Relaxed structures: Fdd2 PtF4(010) on Imm2 SrSi6N8(010)

3 cells of PtF4(010) on 2 of SrSi6N8(010), with [103] along [101]; the film is strained by +1.8% and −3.2% in the plane and +1.2% along its normal. The learned potential PET-MAD placed the film on the substrate, for up to three pairs of terminations. DFT then relaxed up to 6 Å on each side of the interface, with the rest of the substrate held and the rest of the film rigid, and the same atoms of each slab alone.

The interface (96 F, 64 N, 24 Pt, 48 Si and 8 Sr atoms), relaxed in r2SCAN+rVV10:
240
Lattice="4.8067 7.8632 0 -4.8067 7.8632 0 0 0 51.84" pbc="T T F"
N -1.866 6.347 6.625
N 2.941 6.347 6.625
N -1.865 9.38 6.627
N 2.942 9.38 6.627
N -4.241 7.866 6.711
N 0.566 7.866 6.711
Si -0.315 1.415 7.128
Si -0.315 6.452 7.125
Si -2.538 7.864 7.096
Si 2.269 7.864 7.096
Si -0.315 9.278 7.128
Si -0.315 14.315 7.125
Sr -2.384 3.936 8.263
Sr -2.384 11.799 8.263
N 0.28 2.337 8.359
N 0.281 5.532 8.357
N 0.28 10.2 8.359
N 0.281 13.395 8.357
Si -2.498 7.863 9.505
Si 2.309 7.863 9.505
Si -0.058 1.608 9.87
Si -0.058 6.256 9.869
Si -0.058 9.471 9.87
Si -0.058 14.119 9.869
N -4.168 7.864 10.041
N 0.639 7.864 10.041
N -1.759 6.43 10.182
N 3.048 6.43 10.182
N -1.76 9.294 10.182
N 3.047 9.294 10.182
N 0.65 2.502 11.163
N 0.65 5.361 11.163
N 0.65 10.366 11.163
N 0.65 13.225 11.163
N -1.75 3.931 11.285
N -1.75 11.794 11.285
Si -2.451 5.527 11.504
Si 2.356 5.527 11.504
Si -2.451 10.198 11.504
Si 2.355 10.198 11.504
Si -0.091 3.932 11.81
Si -0.092 11.795 11.81
Sr 0 0 12.987
N -2.136 6.226 12.987
N 2.671 6.226 12.987
Sr 0 7.863 12.987
N -2.136 9.501 12.987
N 2.671 9.501 12.987
Si -0.091 3.932 14.165
Si -0.092 11.795 14.165
Si -2.457 5.532 14.474
Si 2.349 5.532 14.474
Si -2.457 10.195 14.474
Si 2.349 10.195 14.474
N -1.753 3.932 14.689
N -1.753 11.795 14.689
N 0.646 2.5 14.816
N 0.646 5.363 14.816
N 0.646 10.363 14.816
N 0.646 13.226 14.816
N -1.757 6.432 15.792
N 3.05 6.432 15.792
N -1.757 9.294 15.792
N 3.05 9.294 15.792
N -4.156 7.863 15.92
N 0.65 7.863 15.92
Si -0.054 1.6 16.134
Si -0.054 6.263 16.134
Si -0.054 9.463 16.134
Si -0.054 14.126 16.134
Si -2.495 7.863 16.444
Si 2.312 7.863 16.444
N 0.268 2.294 17.621
Sr -2.403 3.932 17.621
Sr 2.403 3.932 17.621
N 0.268 5.569 17.621
N 0.268 10.157 17.621
N 0.268 13.432 17.621
Si -2.495 7.863 18.799
Si 2.312 7.863 18.799
Si -0.06 1.584 19.102
Si -0.036 6.268 19.12
Si -0.042 9.47 19.125
Si -0.057 14.142 19.113
N -4.161 7.865 19.261
N 0.656 7.868 19.29
N -1.739 6.421 19.396
N -1.744 9.305 19.418
N 3.043 6.447 19.546
N 3.035 9.302 19.473
N 0.711 2.519 20.317
N 0.72 13.208 20.318
N 0.615 5.304 20.433
N 0.608 10.431 20.43
N -1.723 3.888 20.641
Si -2.407 5.527 20.7
Si -2.42 10.192 20.726
N -1.73 11.836 20.691
Si 2.287 10.18 20.794
Si 2.279 5.541 20.851
Si -0.057 3.835 21.06
Si -0.05 11.898 21.09
N -2.126 6.181 22.214
N -2.198 9.519 22.244
N 2.417 9.504 22.314
N 2.329 6.172 22.427
N 0.346 3.464 22.759
N 0.313 12.314 22.765
Sr -0.286 7.881 23.032
Sr 4.259 7.863 23.034
Si -3.042 5.312 23.289
Si -3.01 10.454 23.332
Si 2.102 10.246 23.773
Si 2.136 5.435 23.915
N -2.145 4.033 24.001
Si -0.481 4.182 24.06
N -2.087 11.667 24.129
Si -0.384 11.576 24.179
F -3.565 6.465 24.314
F -3.651 9.42 24.413
N 0.498 10.156 24.405
N 0.515 5.482 24.559
F 3.078 9.345 24.722
F 2.976 6.406 24.894
F -0.017 12.534 25.395
F -0.268 3.323 25.535
F 0.122 8.03 25.557
F -1.35 5.882 26.102
Pt 0.624 9.715 26.358
Pt 0.25 4.98 26.608
F 3.111 8.277 27.094
F 1.312 11.427 27.208
F 1.185 6.554 27.304
F -3.859 9.029 27.287
Pt -0.091 15.172 27.392
F 1.542 3.811 27.679
F -0.929 13.329 27.665
F -3.265 6.21 27.83
F -0.973 2.998 28.02
F -1.125 7.823 28.08
F 1.033 9.193 28.303
Pt 0.591 12.562 28.715
Pt 0.607 2.353 28.834
Pt 0.511 7.424 28.907
F -0.058 5.628 29.278
F -0.31 11.099 29.503
F -2.467 4.403 29.632
F 2.378 7.076 29.643
F -2.423 9.661 29.61
F -0.116 0.891 29.765
F 2.389 4.499 30.346
F -0.044 13.725 30.292
F -2.359 7.069 30.405
F 2.393 9.716 30.406
F 0.052 3.375 30.451
F 0.003 8.391 30.525
Pt -1.853 3.439 31.223
Pt 2.954 6.06 31.223
Pt -1.853 8.681 31.223
F -1.193 5.161 32.084
F 1.287 6.289 32.067
F 3.614 7.782 32.084
F -3.519 8.91 32.067
F -1.193 10.403 32.084
F 1.287 11.531 32.067
F -1.172 2.54 32.838
F 1.288 3.699 32.833
F -3.519 6.32 32.833
F -1.172 7.782 32.838
F 1.288 8.941 32.833
F -1.172 13.024 32.838
Pt -1.863 6.075 33.697
Pt 2.944 8.696 33.697
Pt -1.863 11.317 33.697
F -0.015 0.552 34.505
F -2.297 4.444 34.529
F -0.015 5.794 34.505
F 2.51 7.065 34.529
F -2.297 9.686 34.529
F -0.015 11.036 34.505
F 0.119 3.119 35.24
F 0.119 8.362 35.24
F 0.119 13.604 35.24
F 2.401 4.494 35.279
F -2.405 7.115 35.279
F 2.401 9.736 35.279
Pt 0.55 4.75 36.077
Pt -4.256 7.371 36.077
Pt 0.55 9.992 36.077
F -1.116 4.978 36.921
F 1.211 6.472 36.938
F 3.691 7.599 36.921
F -3.596 9.093 36.938
F -1.116 10.22 36.921
F 1.21 11.714 36.938
F -1.115 2.389 37.687
F 1.232 3.851 37.692
F -3.575 6.472 37.692
F -1.115 7.631 37.687
F 1.232 9.093 37.692
F -1.116 12.873 37.687
Pt 0.541 2.143 38.551
Pt 0.541 7.386 38.551
Pt 0.541 12.628 38.551
F 0.015 0.526 39.33
F 0.015 5.768 39.33
F 0.015 11.01 39.33
F -2.501 4.542 39.593
F 2.306 7.163 39.593
F -2.501 9.784 39.593
F -0.045 3.225 40.075
F -0.045 8.467 40.075
F -0.045 13.709 40.075
F 2.287 4.505 40.526
F -2.52 7.127 40.526
F 2.287 9.748 40.526
Pt -1.746 3.51 41.103
Pt 3.06 6.131 41.103
Pt -1.747 8.752 41.103
F -0.816 5.179 41.639
F 3.991 7.8 41.639
F -0.816 10.421 41.639
F 1.561 6.377 42.344
F -3.246 8.998 42.344
F 1.561 11.619 42.344
F -0.598 2.733 42.505
F -0.598 7.976 42.505
F -0.598 13.218 42.505
Pt -0.335 0.928 43.399
Pt -0.335 6.17 43.399
Pt -0.335 11.412 43.399
F -2.226 6.268 43.739
F 2.581 8.889 43.739
F -2.226 11.511 43.739
F -0.074 4.587 44.365
F -0.074 9.829 44.365
F -0.074 15.071 44.365
F 0.317 1.901 44.93
F 0.317 7.143 44.93
F 0.317 12.385 44.93

The strained slab of Fdd2 PtF4(010) alone (96 F and 24 Pt atoms), relaxed in r2SCAN+rVV10:
120
Lattice="4.8067 7.8632 0 -4.8067 7.8632 0 0 0 33.6" pbc="T T F"
F -1.936 3.17 7.123
F 2.885 5.786 7.142
F -1.924 8.397 7.136
F 0.582 4.358 7.561
F -4.218 6.964 7.56
F 0.579 9.6 7.562
F -1.763 5.919 8.204
F 3.042 8.552 8.177
F -1.767 11.168 8.191
Pt 2.077 4.861 8.548
Pt -2.728 7.478 8.548
Pt 2.078 10.108 8.537
F 1.036 6.627 8.916
F -3.777 9.241 8.913
F 1.037 11.872 8.916
F -1.198 2.929 9.72
F -1.2 8.173 9.728
F -1.201 13.408 9.734
F 1.231 3.957 10.138
F -3.572 6.575 10.141
F 1.246 9.197 10.135
Pt 0.403 2.205 10.573
Pt 0.408 7.453 10.576
Pt 0.409 12.689 10.581
F -0.394 5.823 11.111
F 4.41 8.434 11.099
F -0.383 11.053 11.113
F -2.628 4.366 11.431
F 2.173 6.984 11.431
F -2.636 9.604 11.431
F -0.178 3.153 12.228
F -0.174 8.398 12.229
F -0.174 13.639 12.233
F 2.285 4.427 12.283
F -2.52 7.045 12.287
F 2.288 9.667 12.285
Pt -2.014 3.426 13.06
Pt 2.793 6.047 13.06
Pt -2.014 8.668 13.06
F -1.353 5.148 13.92
F 1.127 6.275 13.904
F 3.453 7.769 13.92
F -3.68 8.896 13.904
F -1.353 10.39 13.92
F 1.127 11.518 13.904
F -1.332 2.527 14.675
F 1.127 3.686 14.67
F -3.679 6.307 14.67
F -1.332 7.769 14.675
F 1.127 8.928 14.67
F -1.332 13.011 14.675
Pt -2.023 6.061 15.534
Pt 2.783 8.682 15.534
Pt -2.023 11.303 15.534
F -0.176 0.539 16.342
F -0.176 5.781 16.342
F -0.176 11.023 16.342
F -2.458 4.431 16.366
F 2.349 7.052 16.366
F -2.458 9.673 16.366
F -0.041 3.106 17.077
F 2.24 4.481 17.116
F -2.566 7.102 17.116
F -0.041 8.348 17.077
F 2.241 9.723 17.116
F -0.041 13.59 17.077
Pt 0.39 4.736 17.914
Pt -4.417 7.357 17.914
Pt 0.39 9.978 17.914
F -1.277 4.965 18.758
F 1.05 6.458 18.774
F 3.53 7.586 18.758
F -3.757 9.079 18.774
F -1.277 10.207 18.758
F 1.05 11.7 18.774
F -1.276 2.375 19.524
F 1.071 3.837 19.529
F -3.736 6.458 19.529
F -1.276 7.617 19.524
F 1.071 9.079 19.529
F -1.276 12.859 19.524
Pt 0.38 2.13 20.388
Pt 0.38 7.372 20.388
Pt 0.38 12.614 20.388
F -0.146 0.512 21.166
F -0.146 5.754 21.166
F -0.146 10.996 21.166
F -2.661 4.528 21.43
F 2.145 7.149 21.43
F -2.661 9.77 21.43
F -0.206 3.211 21.912
F -0.206 8.453 21.912
F -0.206 13.695 21.912
F 2.126 4.492 22.363
F -2.681 7.113 22.363
F 2.126 9.734 22.363
Pt -1.907 3.497 22.94
Pt 2.9 6.118 22.94
Pt -1.907 8.739 22.94
F -0.976 5.165 23.476
F 3.83 7.786 23.476
F -0.977 10.408 23.476
F 1.4 6.363 24.181
F -3.406 8.984 24.181
F 1.4 11.605 24.181
F -0.759 2.72 24.342
F -0.759 7.962 24.342
F -0.759 13.204 24.342
Pt -0.496 0.914 25.236
Pt -0.496 6.156 25.236
Pt -0.496 11.398 25.236
F -2.387 6.255 25.576
F 2.42 8.876 25.576
F -2.387 11.497 25.576
F -0.235 4.573 26.202
F -0.235 9.815 26.202
F -0.235 15.057 26.202
F 0.156 1.887 26.766
F 0.156 7.13 26.766
F 0.156 12.372 26.766
